Relaxed crystal structures

CsAg2F6 (P4/m), relaxed in r2SCAN:
{"group": "P4/m", "cell": {"a": 6.172, "c": 4.209}, "sites": [["Cs", "1a", 0, 0, 0], ["Ag", "2f", 0, 0.5, 0.5], ["F", "2e", 0, 0.5, 0], ["F", "4k", 0.2233, 0.2663, 0.5]]}

KAg2F6 (P4/m), relaxed in r2SCAN:
{"group": "P4/m", "cell": {"a": 6.016, "c": 4.159}, "sites": [["K", "1a", 0, 0, 0], ["Ag", "2f", 0, 0.5, 0.5], ["F", "2e", 0, 0.5, 0], ["F", "4k", 0.2147, 0.2454, 0.5]]}

Ag2CuF6 (Pnnn), relaxed in r2SCAN:
{"group": "Pnnn", "origin": 2, "cell": {"a": 7.712, "b": 7.785, "c": 8.53}, "sites": [["Ag", "2a", 0.25, 0.25, 0.25], ["Ag", "2d", 0.25, 0.75, 0.25], ["Ag", "4e", 0.5, 0.5, 0.5], ["Cu", "4f", 0, 0, 0], ["F", "8m", 0.0499, 0.0455, 0.2164], ["F", "8m", 0.0538, 0.7371, 0.4584], ["F", "8m", 0.2389, 0.0463, 0.966]]}

Ag2AlF6 (Pnnn), relaxed in r2SCAN:
{"group": "Pnnn", "origin": 2, "cell": {"a": 7.458, "b": 7.73, "c": 8.509}, "sites": [["Ag", "2a", 0.25, 0.25, 0.25], ["Ag", "2d", 0.25, 0.75, 0.25], ["Ag", "4e", 0.5, 0.5, 0.5], ["Al", "4f", 0, 0, 0], ["F", "8m", 0.056, 0.0122, 0.2057], ["F", "8m", 0.058, 0.7288, 0.4974], ["F", "8m", 0.2304, 0.0561, 0.9547]]}

Cu2TcF6 (P-31m), relaxed in r2SCAN:
{"group": "P-31m", "cell": {"a": 5.132, "c": 4.801}, "sites": [["Cu", "2c", "1/3", "2/3", 0], ["Tc", "1b", 0, 0, 0.5], ["F", "6k", 0.3121, 0, 0.258]]}

NaAg2F6 (C2/c), relaxed in r2SCAN:
{"group": "C2/c", "cell": {"a": 5.878, "b": 9.413, "c": 9.179, "beta": 87.19}, "sites": [["Na", "4e", 0, 0.674, 0.25], ["Ag", "4a", 0, 0, 0], ["Ag", "4e", 0, 0.3296, 0.25], ["F", "8f", 0.1554, 0.1771, 0.1364], ["F", "8f", 0.1608, 0.4782, 0.133], ["F", "8f", 0.6531, 0.3496, 0.1129]]}

Tl2NiF6 (F-43m), relaxed in r2SCAN:
{"group": "F-43m", "cell": {"a": 8.345}, "sites": [["Ni", "4a", 0, 0, 0], ["Tl", "4b", 0.5, 0.5, 0.5], ["Tl", "4c", 0.25, 0.25, 0.25], ["F", "24f", 0.2393, 0, 0]]}

Tl2CuF6 (I-4m2), relaxed in HSE06:
{"group": "I-4m2", "cell": {"a": 5.846, "c": 9.149}, "sites": [["Cu", "2a", 0, 0, 0], ["Tl", "2b", 0, 0, 0.5], ["Tl", "2c", 0, 0.5, 0.25], ["F", "8g", 0.2309, 0.2309, 0], ["F", "4e", 0, 0, 0.2737]]}

Tl2NiF6 (P42/mmc), relaxed in HSE06:
{"group": "P4_2/mmc", "cell": {"a": 5.936, "c": 8.423}, "sites": [["Ni", "2c", 0, 0.5, 0], ["Tl", "2d", 0, 0.5, 0.5], ["Tl", "2e", 0, 0, 0.25], ["F", "4i", 0, 0.5, 0.2418], ["F", "8q", 0.2324, 0.2493, 0]]}

Tl2MnF6 (F-43m), relaxed in r2SCAN:
{"group": "F-43m", "cell": {"a": 8.509}, "sites": [["Mn", "4a", 0, 0, 0], ["Tl", "4b", 0.5, 0.5, 0.5], ["Tl", "4c", 0.25, 0.25, 0.25], ["F", "24f", 0.2384, 0, 0]]}

Tl2CoF6 (F-43m), relaxed in r2SCAN:
{"group": "F-43m", "cell": {"a": 8.404}, "sites": [["Tl", "4a", 0, 0, 0], ["Tl", "4c", 0.25, 0.25, 0.25], ["Co", "4b", 0.5, 0.5, 0.5], ["F", "24f", 0.2596, 0, 0]]}

Tl2MnF6 (F-43m), relaxed in HSE06:
{"group": "F-43m", "cell": {"a": 8.571}, "sites": [["Mn", "4a", 0, 0, 0], ["Tl", "4b", 0.5, 0.5, 0.5], ["Tl", "4c", 0.25, 0.25, 0.25], ["F", "24f", 0.2464, 0, 0]]}

NaAg2F6 (C2/c), relaxed in HSE06:
{"group": "C2/c", "cell": {"a": 6.076, "b": 9.445, "c": 9.453, "beta": 86.88}, "sites": [["Na", "4e", 0, 0.6831, 0.25], ["Ag", "4a", 0, 0, 0], ["Ag", "4e", 0, 0.335, 0.25], ["F", "8f", 0.1545, 0.189, 0.1439], ["F", "8f", 0.1506, 0.4804, 0.1402], ["F", "8f", 0.6467, 0.3532, 0.1109]]}
